Relaxed surfaces of Pd3Tl2SSe (R3m)

Miller indices refer to the conventional cell with roughly a = 5.9 Å, c = 14.6 Å. A slab's termination, or an adsorbate's site, needn't be the most stable one. Unless it was free, the lattice is the bulk crystal's, which may come from another functional.

A (0001) slab (12 Pd, 4 S, 4 Se and 8 Tl atoms), relaxed in r2SCAN with the first 15 atoms held:
28
Lattice="5.8648 0 0 0 10.1582 0 0 0 24.1247" pbc="T T F"
Tl 0 0.003 5.821
Se 2.932 8.459 6.638
Se 0 3.393 6.659
Tl 2.932 1.72 8.335
Tl 0 6.744 8.311
Pd 0 1.684 8.454
Pd 1.466 4.223 8.474
Pd 4.399 4.223 8.474
Pd 2.932 6.775 8.473
Pd 1.463 9.322 8.458
Pd 4.401 9.322 8.458
S 0 0 10.036
S 2.932 5.079 10.036
Tl 0 3.386 10.812
Tl 2.932 8.465 10.812
Se 2.932 1.708 11.425
Se 0 6.757 11.468
Tl 0 10.133 13.138
Pd 2.932 0 13.17
Pd 1.449 2.534 13.178
Pd 4.415 2.534 13.178
Pd 0 5.028 13.177
Tl 2.932 5.108 13.193
Pd 1.494 7.651 13.167
Pd 4.371 7.651 13.167
S 0 3.359 14.846
S 2.932 8.491 14.82
Tl 2.932 1.693 15.745

A (0001) slab with H added as an adsorbate (1 H, 24 Pd, 8 S, 8 Se and 16 Tl atoms), relaxed in r2SCAN with the first 30 atoms held:
57
Lattice="5.8648 10.1582 0 -5.8648 10.1582 0 0 0 24.1247" pbc="T T F"
Tl 0 0.003 5.821
Tl 0 10.161 5.821
Se -2.932 8.459 6.638
Se 2.932 8.459 6.638
Se 0 3.393 6.659
Se 0 13.551 6.659
Tl 0 6.744 8.311
Tl -2.932 11.878 8.335
Tl 2.932 11.878 8.335
Tl 0 16.902 8.311
Pd 0 1.684 8.454
Pd -1.466 4.223 8.474
Pd 1.466 4.223 8.474
Pd -2.932 6.775 8.473
Pd 2.932 6.775 8.473
Pd -4.401 9.322 8.458
Pd -1.463 9.322 8.458
Pd 1.463 9.322 8.458
Pd 4.401 9.322 8.458
Pd 0 11.842 8.454
Pd -1.466 14.381 8.474
Pd 1.466 14.381 8.474
S 0 0 10.036
S -2.932 5.079 10.036
S 2.932 5.079 10.036
S 0 10.158 10.036
Tl 0 3.386 10.812
Tl -2.932 8.465 10.812
Tl 2.932 8.465 10.812
Tl 0 13.544 10.812
Se -0.002 6.756 11.431
Se -2.944 11.859 11.43
Se 2.94 11.86 11.433
Se -0.001 16.929 11.473
Tl -0.003 10.154 13.121
Tl -0.004 20.292 13.138
Pd -1.449 2.559 13.18
Pd 1.444 2.558 13.175
Pd -4.35 7.646 13.166
Pd 4.346 7.644 13.166
Pd -2.914 10.142 13.167
Pd 2.907 10.142 13.17
Pd -1.46 12.694 13.175
Pd 1.451 12.693 13.176
Pd -0.006 15.192 13.173
Tl -2.918 15.256 13.181
Tl 2.907 15.253 13.174
Pd 0.002 5.082 13.27
Pd -1.444 7.613 13.278
Pd 1.451 7.614 13.263
H -0.032 6.789 14.078
S -2.949 8.502 14.841
S 2.944 8.498 14.841
S -0.005 13.517 14.843
S 0.001 3.342 14.866
Tl 2.92 11.85 15.753
Tl -2.927 11.856 15.755

A (0001) slab with H added as an adsorbate (1 H, 24 Pd, 8 S, 8 Se and 16 Tl atoms), relaxed in r2SCAN with the first 30 atoms held:
57
Lattice="5.8648 10.1582 0 -5.8648 10.1582 0 0 0 24.1247" pbc="T T F"
Tl -2.932 11.861 5.841
Tl 2.932 11.861 5.841
S 0 3.384 6.739
S 0 13.543 6.739
S -2.932 8.466 6.761
S 2.932 8.466 6.761
Pd -1.446 2.54 8.398
Pd 1.446 2.54 8.398
Pd 0 5.036 8.427
Tl -2.932 5.107 8.422
Tl 2.932 5.107 8.422
Pd -4.368 7.65 8.427
Pd -1.497 7.65 8.427
Pd 1.497 7.65 8.427
Pd 4.368 7.65 8.427
Pd -2.932 10.147 8.392
Pd 2.932 10.147 8.392
Pd -1.446 12.698 8.398
Pd 1.446 12.698 8.398
Pd 0 15.194 8.427
Tl 0 10.133 8.451
Tl 0 20.292 8.451
Se 0 6.772 10.124
Se -2.932 11.851 10.124
Se 2.932 11.851 10.124
Se 0 16.93 10.124
Tl 0 3.386 10.812
Tl -2.932 8.465 10.812
Tl 2.932 8.465 10.812
Tl 0 13.544 10.812
S -2.932 5.09 11.512
S -5.859 10.158 11.531
S -0.006 10.158 11.531
S -2.932 15.232 11.555
Pd -0.009 1.686 13.129
Pd 1.456 4.227 13.126
Pd 2.932 6.774 13.121
Pd -4.402 9.315 13.131
Pd -1.463 9.315 13.131
Pd 1.454 9.327 13.127
Pd 4.411 9.327 13.127
Pd 0.009 11.844 13.129
Pd -1.456 14.386 13.126
Pd -1.501 4.249 13.212
Pd -2.932 6.74 13.222
Tl 2.932 11.855 13.25
Pd 1.501 14.407 13.212
Tl 0.024 6.758 13.293
Tl -2.932 11.879 13.263
Tl -0.024 16.916 13.293
H -2.932 5.098 14.059
Se 0.022 3.368 14.947
Se -0.022 13.527 14.947
Se -2.932 8.499 14.974
Se 2.932 8.472 14.951
Tl 0.012 10.158 15.785
Tl 5.852 10.158 15.785

A (0001) slab with H added as an adsorbate (1 H, 24 Pd, 8 S, 8 Se and 16 Tl atoms), relaxed in r2SCAN with the first 30 atoms held:
57
Lattice="5.8648 10.1582 0 -5.8648 10.1582 0 0 0 24.1247" pbc="T T F"
Tl 0 0.003 5.821
Tl 0 10.161 5.821
Se -2.932 8.459 6.638
Se 2.932 8.459 6.638
Se 0 3.393 6.659
Se 0 13.551 6.659
Tl 0 6.744 8.311
Tl -2.932 11.878 8.335
Tl 2.932 11.878 8.335
Tl 0 16.902 8.311
Pd 0 1.684 8.454
Pd -1.466 4.223 8.474
Pd 1.466 4.223 8.474
Pd -2.932 6.775 8.473
Pd 2.932 6.775 8.473
Pd -4.401 9.322 8.458
Pd -1.463 9.322 8.458
Pd 1.463 9.322 8.458
Pd 4.401 9.322 8.458
Pd 0 11.842 8.454
Pd -1.466 14.381 8.474
Pd 1.466 14.381 8.474
S 0 0 10.036
S -2.932 5.079 10.036
S 2.932 5.079 10.036
S 0 10.158 10.036
Tl 0 3.386 10.812
Tl -2.932 8.465 10.812
Tl 2.932 8.465 10.812
Tl 0 13.544 10.812
Se 2.937 11.867 11.415
Se -0.007 6.772 11.481
Se -2.933 11.817 11.464
Se -0.045 16.898 11.457
Tl -2.938 5.111 13.146
Pd -4.358 7.644 13.058
Tl -0.002 10.138 13.12
Tl 0.015 20.286 13.127
Pd -1.455 2.538 13.169
Pd 1.439 2.533 13.18
Pd -0.009 5.028 13.169
Tl 2.925 5.114 13.2
Pd -1.492 7.611 13.2
Pd 1.493 7.676 13.166
Pd 4.371 7.662 13.168
Pd 2.947 10.17 13.165
Pd -1.435 12.68 13.18
Pd 1.464 12.705 13.169
Pd -0.001 15.186 13.171
Pd -2.948 10.153 13.252
S -0.018 3.363 14.849
S 2.938 8.511 14.824
S 0.017 13.523 14.849
S -2.699 8.575 15.02
H -3.9 7.938 15.198
Tl 2.932 11.855 15.743
Tl -2.939 12.046 15.753

A (0001) slab with S added as an adsorbate (24 Pd, 9 S, 8 Se and 16 Tl atoms), relaxed in r2SCAN with the first 30 atoms held:
57
Lattice="5.8648 10.1582 0 -5.8648 10.1582 0 0 0 24.1247" pbc="T T F"
Tl 0 0.003 5.821
Tl 0 10.161 5.821
Se -2.932 8.459 6.638
Se 2.932 8.459 6.638
Se 0 3.393 6.659
Se 0 13.551 6.659
Tl 0 6.744 8.311
Tl -2.932 11.878 8.335
Tl 2.932 11.878 8.335
Tl 0 16.902 8.311
Pd 0 1.684 8.454
Pd -1.466 4.223 8.474
Pd 1.466 4.223 8.474
Pd -2.932 6.775 8.473
Pd 2.932 6.775 8.473
Pd -4.401 9.322 8.458
Pd -1.463 9.322 8.458
Pd 1.463 9.322 8.458
Pd 4.401 9.322 8.458
Pd 0 11.842 8.454
Pd -1.466 14.381 8.474
Pd 1.466 14.381 8.474
S 0 0 10.036
S -2.932 5.079 10.036
S 2.932 5.079 10.036
S 0 10.158 10.036
Tl 0 3.386 10.812
Tl -2.932 8.465 10.812
Tl 2.932 8.465 10.812
Tl 0 13.544 10.812
Se -2.913 11.866 11.399
Se 2.913 11.866 11.399
Se 0 16.896 11.424
Se 0 6.753 11.624
Pd -4.428 7.681 13.142
Pd 4.428 7.681 13.142
Tl 0 10.177 13.101
Pd 0 15.188 13.147
Tl 0 20.295 13.059
Pd -2.991 10.169 13.152
Pd 2.991 10.169 13.152
Pd -4.425 12.625 13.154
Pd 4.425 12.625 13.154
Pd -1.451 12.696 13.155
Pd 1.451 12.696 13.155
Tl -2.881 15.235 13.153
Tl 2.881 15.235 13.153
Pd 0 4.939 13.394
Pd -1.576 7.679 13.392
Pd 1.576 7.679 13.392
S 0 6.764 14.841
S 0 13.519 14.837
S 0 3.158 14.88
S -3.118 8.576 14.859
S 3.118 8.576 14.859
Tl -2.88 11.871 15.763
Tl 2.88 11.871 15.763

A (0001) slab with S added as an adsorbate (24 Pd, 9 S, 8 Se and 16 Tl atoms), relaxed in r2SCAN with the first 30 atoms held:
57
Lattice="5.8648 10.1582 0 -5.8648 10.1582 0 0 0 24.1247" pbc="T T F"
Tl -2.932 11.861 5.841
Tl 2.932 11.861 5.841
S 0 3.384 6.739
S 0 13.543 6.739
S -2.932 8.466 6.761
S 2.932 8.466 6.761
Pd -1.446 2.54 8.398
Pd 1.446 2.54 8.398
Pd 0 5.036 8.427
Tl -2.932 5.107 8.422
Tl 2.932 5.107 8.422
Pd -4.368 7.65 8.427
Pd -1.497 7.65 8.427
Pd 1.497 7.65 8.427
Pd 4.368 7.65 8.427
Pd -2.932 10.147 8.392
Pd 2.932 10.147 8.392
Pd -1.446 12.698 8.398
Pd 1.446 12.698 8.398
Pd 0 15.194 8.427
Tl 0 10.133 8.451
Tl 0 20.292 8.451
Se 0 6.772 10.124
Se -2.932 11.851 10.124
Se 2.932 11.851 10.124
Se 0 16.93 10.124
Tl 0 3.386 10.812
Tl -2.932 8.465 10.812
Tl 2.932 8.465 10.812
Tl 0 13.544 10.812
S 2.932 5.102 11.505
S 0.017 10.154 11.497
S 5.848 10.154 11.497
S -2.932 5.091 11.717
Pd 0.06 1.665 13.114
Pd 1.518 4.191 13.095
Pd 2.932 6.775 13.089
Pd 1.456 9.321 13.101
Pd 4.409 9.321 13.101
Pd -4.392 9.389 13.104
Pd -1.473 9.389 13.104
Pd -0.06 11.823 13.114
Pd -1.518 14.349 13.095
Tl 2.932 11.823 13.237
Tl -2.932 11.873 13.197
Tl 0.056 6.777 13.271
Pd -2.932 6.873 13.35
Tl -0.056 16.935 13.271
Pd -1.386 4.188 13.353
Pd 1.386 14.346 13.353
S -2.932 5.087 14.846
Se 2.932 8.465 14.934
Se 0.199 3.292 14.972
Se -2.932 8.687 14.99
Se -0.199 13.45 14.972
Tl 0.068 10.131 15.79
Tl 5.797 10.131 15.79
